Relaxed structures: F-43m ZnSe(110) on Cmcm BaCu4S3(011)

3 cells of ZnSe(110) on 1 of BaCu4S3(011), with [1-10] along [100]; the film is strained by +3.2% and −1.6% in the plane and −0.9% along its normal. The learned potential PET-MAD placed the film on the substrate, for up to three pairs of terminations. DFT then relaxed up to 6 Å on each side of the interface, with the rest of the substrate held and the rest of the film rigid, and the same atoms of each slab alone.

The interface (12 Ba, 48 Cu, 36 S, 30 Se and 30 Zn atoms), relaxed in r2SCAN+rVV10:
156
Lattice="3.9271 0 0 0 17.4727 0 0 0 57.6" pbc="T T F"
S 1.961 13.079 7.221
Cu 1.958 15.527 7.244
S 3.926 16.684 7.164
Cu 3.924 14.066 7.34
S 0.043 3.868 7.631
Cu 0.033 6.077 7.82
Cu 2.007 4.534 8.363
Ba 1.966 1.136 8.686
S 0.027 7.955 8.884
Ba 1.986 10.475 9.002
Cu 1.956 13.907 9.349
Cu 0.002 15.836 9.303
Cu 1.991 6.909 9.491
Cu 0.062 4.926 9.947
S 0.017 12.422 10.409
S 1.965 15.871 10.451
S 0.005 1.511 11.114
S 2.015 5.187 11.194
Cu 1.98 12.669 11.663
Cu 3.885 3.587 11.913
Cu 0.01 10.682 11.9
S 1.973 9.51 12.037
Cu 1.964 1.686 12.242
Ba 0 7.228 12.799
Ba 0 16.042 12.854
Cu 1.964 4.112 13.411
S 1.964 13.684 13.647
Cu 0 12.591 13.774
Cu 0 2.18 13.884
Cu 1.964 10.878 13.857
S 1.964 0.769 14.408
S 0 4.357 14.484
S 1.964 7.269 15.286
S 0 10.856 15.362
Cu 0 0.747 15.913
Cu 1.964 9.445 15.886
Cu 1.964 16.507 15.996
S 0 15.414 16.123
Cu 0 7.514 16.359
Ba 1.964 13.056 16.916
Ba 1.964 4.397 16.971
Cu 0 9.939 17.528
S 0 2.039 17.764
Cu 1.964 0.946 17.892
Cu 1.964 8.008 18.002
Cu 0 16.706 17.975
S 0 6.597 18.525
S 1.964 10.184 18.601
S 0 13.096 19.403
S 1.964 16.683 19.479
Cu 1.964 6.575 20.03
Cu 0 15.273 20.003
Cu 0 4.862 20.113
S 1.964 3.768 20.241
Cu 1.964 13.341 20.476
Ba 0 1.411 21.033
Ba 0 10.225 21.088
Cu 1.964 15.767 21.645
S 1.964 7.867 21.881
Cu 0 6.774 22.009
Cu 1.964 5.06 22.092
Cu 0 13.835 22.119
S 1.964 12.425 22.642
S 0 16.012 22.718
S 1.964 1.451 23.521
S 0 5.038 23.596
Cu 1.964 3.627 24.12
Cu 0 12.402 24.147
Cu 1.964 10.689 24.23
S 0 9.596 24.358
Cu 0 1.696 24.593
Ba 1.964 7.238 25.151
Ba 1.964 16.052 25.206
Cu 0.013 4.128 25.76
Cu 2.022 12.745 25.919
S 0.036 13.859 25.884
Cu 1.935 2.19 26.255
Cu 3.643 10.643 26.293
S 0.01 0.793 26.841
S 1.981 4.357 26.866
S 1.712 11.032 27.33
S 3.679 7.481 27.818
Cu 2.076 0.665 28.232
Cu 0.056 16.373 28.296
Cu 2.739 9.379 28.514
S 2.03 15.289 28.495
Cu 1.631 7.171 28.919
Ba 0.05 12.872 29.01
Ba 0.064 3.809 29.291
Cu 0.539 9.439 30.204
S 1.671 1.14 30.388
S 2.41 10.688 30.453
Cu 1.579 16.23 30.471
Cu 3.609 0.283 30.632
S 2.143 5.804 30.714
Cu 0.171 6.921 31.011
Se 0.597 14.7 32.246
Se 0.103 3.168 32.592
Zn 2.058 4.565 32.741
Se 0.388 8.601 32.707
Zn 2.374 10.029 32.657
Zn 2.611 16.078 32.755
Zn 0.339 1.679 34.441
Se 2.434 11.796 34.4
Zn 0.489 13.252 34.434
Se 2.326 0.175 34.518
Se 2.27 5.948 34.714
Zn 0.313 7.331 34.745
Se 0.395 14.688 36.437
Se 0.389 2.997 36.518
Zn 2.362 10.401 36.464
Zn 2.353 16.169 36.501
Zn 2.351 4.434 36.575
Se 0.391 8.953 36.556
Se 2.355 0.142 38.484
Zn 0.392 1.604 38.484
Se 2.355 5.966 38.484
Zn 0.392 7.428 38.484
Se 2.355 11.79 38.484
Zn 0.392 13.253 38.484
Se 0.392 3.054 40.46
Zn 2.355 4.516 40.46
Se 0.392 8.878 40.46
Zn 2.355 10.341 40.46
Se 0.392 14.702 40.46
Zn 2.355 16.165 40.46
Se 2.355 0.142 42.437
Zn 0.392 1.604 42.437
Se 2.355 5.966 42.437
Zn 0.392 7.428 42.437
Se 2.355 11.79 42.437
Zn 0.392 13.253 42.437
Se 0.392 3.054 44.414
Zn 2.355 4.516 44.414
Se 0.392 8.878 44.414
Zn 2.355 10.341 44.414
Se 0.392 14.702 44.414
Zn 2.355 16.165 44.414
Se 2.356 0.124 46.405
Zn 0.394 1.594 46.362
Se 2.356 5.948 46.405
Zn 0.394 7.419 46.362
Se 2.356 11.773 46.405
Zn 0.394 13.243 46.362
Se 0.392 3.057 48.347
Se 0.392 8.881 48.347
Se 0.392 14.705 48.347
Zn 2.358 4.525 48.442
Zn 2.358 10.35 48.442
Zn 2.358 16.174 48.442
Zn 0.389 1.191 49.839
Zn 0.389 7.015 49.839
Zn 0.389 12.839 49.839
Se 2.354 0.028 50.479
Se 2.354 5.853 50.479
Se 2.354 11.677 50.479

The strained slab of F-43m ZnSe(110) alone (30 Se and 30 Zn atoms), relaxed in r2SCAN+rVV10:
60
Lattice="3.9271 0 0 0 17.4727 0 0 0 32" pbc="T T F"
Se 0.383 2.95 6.969
Se 0.381 8.774 6.97
Se 0.383 14.598 6.969
Zn 2.345 4.111 7.609
Zn 2.344 9.935 7.61
Zn 2.346 15.759 7.609
Zn 0.388 1.622 9.006
Zn 0.387 7.446 9.007
Zn 0.387 13.271 9.006
Se 2.349 0.153 9.103
Se 2.349 5.977 9.103
Se 2.349 11.802 9.103
Se 0.386 3.044 11.044
Se 0.385 8.87 11.044
Se 0.386 14.692 11.044
Zn 2.351 4.514 11.086
Zn 2.35 10.34 11.087
Zn 2.351 16.163 11.086
Se 2.349 0.153 13.036
Zn 0.385 1.615 13.036
Se 2.349 5.977 13.036
Zn 0.385 7.439 13.036
Se 2.349 11.801 13.036
Zn 0.385 13.264 13.036
Se 0.385 3.065 15.012
Zn 2.349 4.527 15.012
Se 0.385 8.889 15.012
Zn 2.349 10.352 15.012
Se 0.385 14.713 15.012
Zn 2.349 16.176 15.012
Se 2.349 0.153 16.989
Zn 0.385 1.615 16.989
Se 2.349 5.977 16.989
Zn 0.385 7.439 16.989
Se 2.349 11.801 16.989
Zn 0.385 13.264 16.989
Se 0.385 3.065 18.966
Zn 2.349 4.527 18.966
Se 0.385 8.889 18.966
Zn 2.349 10.352 18.966
Se 0.385 14.713 18.966
Zn 2.349 16.176 18.966
Zn 0.388 1.605 20.915
Zn 0.388 7.43 20.915
Zn 0.388 13.254 20.915
Se 2.35 0.135 20.957
Se 2.35 5.959 20.957
Se 2.35 11.783 20.957
Se 0.386 3.068 22.899
Se 0.386 8.892 22.899
Se 0.386 14.716 22.899
Zn 2.351 4.536 22.994
Zn 2.351 10.361 22.994
Zn 2.351 16.185 22.994
Zn 0.382 1.202 24.391
Zn 0.382 7.026 24.391
Zn 0.382 12.85 24.391
Se 2.347 0.039 25.031
Se 2.347 5.864 25.031
Se 2.347 11.688 25.031
